Relaxed surfaces of KMoOCl5 (C2/m)

Miller indices refer to the conventional cell with roughly a = 11.6 Å, b = 6.7 Å, c = 11.5 Å, beta = 103.1°. A slab's termination, or an adsorbate's site, needn't be the most stable one. Unless it was free, the lattice is the bulk crystal's, which may come from another functional.

A (111) slab (30 Cl, 6 K, 6 Mo and 6 O atoms), relaxed in r2SCAN+rVV10 with the first 16 atoms held:
48
Lattice="6.6426 0 0 0.7294 13.198 0 0 0 29.383" pbc="T T F"
O 6.217 1.489 12.628
Cl 2.596 1.715 12.589
Cl 0.554 4.281 12.923
K 3.944 4.703 13.175
Mo 0.648 2.069 13.761
Cl 2.452 7.274 13.84
Cl 5.68 7.699 14.134
Cl 3.678 10.304 14.41
Cl 0.933 0.133 14.973
Cl 5.574 2.738 15.249
Cl 2.16 3.164 15.543
Mo 3.964 8.368 15.622
K 0.667 5.735 16.208
Cl 4.058 6.156 16.46
Cl 2.016 8.722 16.794
O 5.037 8.948 16.755
O 3.042 4.435 7.714
Cl 5.976 5.096 7.756
Cl 3.656 7.366 8.086
K 0.488 7.915 8.772
Mo 3.96 5.139 8.907
Cl 5.6 10.495 9.129
Cl 2.211 10.681 9.112
Cl 6.383 0.274 9.497
Cl 4.488 3.248 10.085
Cl 2.152 5.58 10.325
Mo 0.685 11.554 10.683
Cl 5.299 6.371 10.766
K 3.964 9.079 11.462
Cl 0.732 9.312 11.626
O 1.878 12.022 11.753
Cl 5.523 11.975 12.052
Cl 6.461 11.66 17.331
O 3.463 11.613 17.63
Cl 3.879 1.125 17.757
K 0.648 1.358 17.921
Cl 5.955 4.066 18.617
Mo 4.656 12.081 18.7
Cl 2.46 4.857 19.058
Cl 6.766 7.189 19.298
Cl 4.871 10.164 19.886
Cl 3.13 12.954 20.271
Cl 6.383 13.14 20.254
Mo 0.652 5.298 20.476
K 4.124 2.522 20.611
Cl 0.956 3.071 21.297
Cl 5.278 5.341 21.627
O 1.57 6.002 21.669

A (201) slab (30 Cl, 6 K, 6 Mo and 6 O atoms), relaxed in r2SCAN+rVV10 with the first 28 atoms held:
48
Lattice="6.6763 0 0 3.3381 14.0716 0 0 0 33.2593" pbc="T T F"
O 6.676 13.647 12.268
Mo 6.676 13.74 13.931
Cl 1.724 1.4 13.974
Cl 4.953 1.4 13.974
Cl 4.993 8.518 14.419
Cl 8.36 8.518 14.419
Cl 5.022 12.198 14.352
Cl 8.331 12.198 14.352
Cl 1.724 5.243 14.798
Cl 4.953 5.243 14.798
Mo 3.338 6.975 14.841
Cl 3.338 0.06 16.481
O 3.338 7.068 16.503
K 3.338 14.033 16.561
K 3.338 3.099 16.698
Cl 6.676 3 16.778
O 3.338 10.064 16.756
Mo 3.338 10.157 18.419
Cl 4.953 11.889 18.461
Cl 8.4 11.889 18.461
Cl 4.993 8.615 18.84
Cl 8.36 8.615 18.84
Cl 1.654 4.934 18.907
Cl 5.022 4.934 18.907
Cl 1.614 1.66 19.286
Cl 5.062 1.66 19.286
Mo 6.676 3.392 19.329
O 6.676 3.485 20.991
O 6.676 2.944 7.831
Mo 6.676 3.199 9.47
Cl 1.617 4.899 9.46
Cl 5.059 4.899 9.46
Cl 1.638 1.654 10.003
Cl 5.039 1.654 10.003
K 3.338 3.566 12.046
Cl 6.676 3.669 12.054
K 6.676 6.641 12.14
Cl 3.338 6.655 12.255
Cl 3.338 10.477 21.004
K 6.676 10.491 21.119
Cl 6.676 13.464 21.206
K 3.338 13.566 21.213
Cl 1.701 1.407 23.256
Cl 4.976 1.407 23.256
Cl 5.059 12.233 23.799
Cl 8.293 12.233 23.799
Mo 6.676 13.933 23.789
O 3.338 0.117 25.428

A (10-1) slab (30 Cl, 6 K, 6 Mo and 6 O atoms), relaxed in r2SCAN+rVV10 with the first 20 atoms held:
48
Lattice="6.6763 0 0 0 13.8675 0 0 0 30.1869" pbc="T T F"
Cl 1.684 8.275 12.334
Cl 4.993 8.275 12.334
Cl 1.684 12.59 13.299
Cl 4.993 12.59 13.299
K 0 5.69 13.587
Cl 3.338 5.745 13.702
Mo 3.338 8.315 13.933
O 3.338 9.951 14.241
Cl 1.614 2.638 14.583
Cl 5.062 2.638 14.583
Cl 1.724 7.858 15.604
Cl 4.953 7.858 15.604
O 0 0.545 15.946
Mo 0 2.182 16.254
Cl 0 4.752 16.485
K 3.338 4.806 16.6
Cl 1.654 11.774 16.888
Cl 5.022 11.774 16.888
Cl 1.654 2.222 17.853
Cl 5.022 2.222 17.853
Cl 1.661 4.798 7.774
Cl 5.016 4.798 7.774
Cl 0 2.225 9.011
K 3.338 2.085 9.069
Mo 0 4.821 9.373
O 0 6.461 9.643
Cl 1.722 13.017 10.035
Cl 4.954 13.017 10.035
Cl 1.602 4.319 11.022
Cl 5.074 4.319 11.022
O 3.338 10.908 11.414
Mo 3.338 12.547 11.684
K 0 1.262 12
Cl 3.338 1.273 11.952
Cl 0 9.224 18.235
K 3.338 9.235 18.186
Mo 0 11.818 18.503
O 0 13.456 18.773
Cl 1.736 6.178 19.165
Cl 4.94 6.178 19.165
Cl 1.616 11.347 20.152
Cl 5.06 11.347 20.152
O 3.338 4.035 20.544
Mo 3.338 5.675 20.814
K 0 8.411 21.118
Cl 3.338 8.272 21.175
Cl 1.677 5.698 22.413
Cl 4.999 5.698 22.413

A (100) slab (30 Cl, 6 K, 6 Mo and 6 O atoms), relaxed in r2SCAN+rVV10 with the first 22 atoms held:
48
Lattice="6.6763 0 0 0 11.4082 0 0 0 33.1136" pbc="T T F"
O 3.338 4.073 13.316
Cl 1.724 10.279 13.412
Cl 4.953 10.279 13.412
Cl 1.724 6.422 14.166
Cl 4.953 6.422 14.166
O 3.338 1.22 14.262
Mo 3.338 4.813 14.808
Cl 1.684 3.561 15.802
Cl 4.993 3.561 15.802
K 3.338 9.055 16.003
Cl 0 8.996 16.115
Cl 3.338 6.176 16.998
K 0 6.117 17.111
Cl 1.654 0.204 17.312
Cl 5.022 0.204 17.312
Mo 0 10.359 18.306
O 0 2.545 18.851
Cl 1.614 8.751 18.948
Cl 5.062 8.751 18.948
Cl 1.614 4.893 19.702
Cl 5.062 4.893 19.702
O 0 11.099 19.798
O 0 5.299 8.002
Cl 1.62 7.765 8.631
Cl 5.056 7.765 8.631
Mo 0 6.244 9.367
Cl 1.637 5.064 10.512
Cl 5.039 5.064 10.512
K 0 10.557 10.458
Cl 3.338 10.578 10.509
Cl 0 7.761 11.499
K 3.338 7.667 11.56
Cl 1.676 1.732 11.804
Cl 5 1.732 11.804
Mo 3.338 0.474 12.779
Mo 0 3.29 20.335
Cl 1.662 2.032 21.31
Cl 5.015 2.032 21.31
Cl 3.338 7.411 21.614
K 0 7.505 21.554
Cl 0 4.594 22.604
Cl 1.701 10.109 22.602
Cl 4.975 10.109 22.602
K 3.338 4.615 22.656
Mo 3.338 8.928 23.746
Cl 1.718 7.408 24.483
Cl 4.959 7.408 24.483
O 3.338 9.873 25.112

A (20-3) slab (40 Cl, 8 K, 8 Mo and 8 O atoms), relaxed in r2SCAN+rVV10 with the first 36 atoms held:
64
Lattice="6.6763 0 0 -3.3381 17.9536 0 0 0 32.9865" pbc="T T F"
O 3.338 11.142 12.717
Mo 3.338 9.481 12.834
Mo 0 17.552 13.118
K 0 6.855 13.165
O 0 15.891 13.235
Cl 3.338 6.937 13.262
Cl -1.724 9.463 14.566
Cl 1.724 9.463 14.566
Cl 1.684 0.042 14.654
Cl 4.993 0.042 14.654
Cl -1.654 13.577 14.815
Cl 1.654 13.577 14.815
Cl 1.614 4.155 14.903
Cl 5.062 4.155 14.903
Cl 0 6.682 16.207
O 0 15.682 16.234
K 3.338 6.764 16.304
Mo 0 14.021 16.351
Mo 0 4.138 16.635
K 3.338 11.394 16.683
O 0 2.477 16.752
Cl 0 11.476 16.78
Cl -1.614 14.003 18.084
Cl 1.614 14.003 18.084
Cl 1.654 4.582 18.171
Cl 5.022 4.582 18.171
Cl 1.654 0.163 18.333
Cl 5.022 0.163 18.333
Cl 1.724 8.695 18.421
Cl 4.953 8.695 18.421
Cl 3.338 11.222 19.724
O 0 2.268 19.752
K 0 11.304 19.821
Mo 0 0.607 19.869
Mo 3.338 8.677 20.153
O 3.338 7.016 20.27
Cl 1.662 4.527 7.766
Cl 5.015 4.527 7.766
O 0 6.605 9.163
Mo 0 4.948 9.306
Cl 0 2.351 9.609
K 3.338 2.213 9.719
Cl 1.602 4.876 11.031
Cl 5.074 4.876 11.031
Cl 1.688 9.03 11.294
Cl 4.989 9.03 11.294
Cl -1.614 17.602 11.395
Cl 1.614 17.602 11.395
K 0 2.176 12.748
Cl 3.338 2.176 12.717
K 0 15.982 20.238
Cl 3.338 15.982 20.269
Cl 1.614 0.556 21.592
Cl 5.062 0.556 21.592
Cl -1.688 9.128 21.693
Cl 1.688 9.128 21.693
Cl -1.602 13.282 21.955
Cl 1.602 13.282 21.955
K 3.338 15.946 23.267
Cl 0 15.808 23.378
Mo 0 13.21 23.681
O 0 11.553 23.824
Cl -1.662 13.632 25.22
Cl 1.662 13.632 25.22

A (112) slab (30 Cl, 6 K, 6 Mo and 6 O atoms), relaxed in r2SCAN+rVV10 with the first 18 atoms held:
48
Lattice="6.6426 0 0 -2.5581 17.0808 0 0 0 29.053" pbc="T T F"
Cl 0.554 1.221 12.566
Mo -1.91 15.943 12.747
Cl 0.77 6.44 12.771
K 3.944 1.554 12.926
Cl -1.625 13.745 13.365
Cl -1.272 8.809 13.814
O 1.749 9.037 13.841
Cl 2.452 3.834 14.288
Cl 3.016 16.166 14.363
Cl 5.68 4.16 14.69
Cl -0.399 16.492 14.765
O 0.304 11.288 15.212
Cl 3.325 11.517 15.239
Cl 3.678 6.581 15.688
K 0.667 1.691 16.127
Mo 3.964 4.383 16.306
Cl 1.283 13.885 16.282
Cl 4.058 2.024 16.487
O 3.114 2.939 7.616
Cl 6.047 3.546 7.836
Cl 3.733 5.605 8.876
Mo 4.043 3.229 8.963
Cl 4.564 1.067 9.497
K 0.601 5.918 9.647
Cl 2.239 3.211 10.46
Cl -0.913 8.288 10.632
Cl 2.342 8.543 10.94
Cl 5.397 3.829 11.091
O 3.685 15.689 11.478
Cl 0.05 15.972 11.525
Cl 0.456 11.039 11.976
K 4.02 6.207 12.481
Mo 0.678 8.869 12.569
Mo 1.375 11.456 16.484
K -1.967 14.118 16.572
Cl 1.597 9.286 17.077
Cl 2.003 4.354 17.528
O 5.011 4.636 17.575
Cl 3.299 16.496 17.962
Cl -0.289 11.783 18.113
Cl 2.966 12.037 18.421
Cl 2.372 0.034 18.593
K 1.452 14.407 19.406
Cl 0.047 2.177 19.556
Mo 0.568 0.016 20.09
Cl -1.68 14.721 20.177
Cl 2.649 16.78 21.217
O 1.497 0.306 21.437
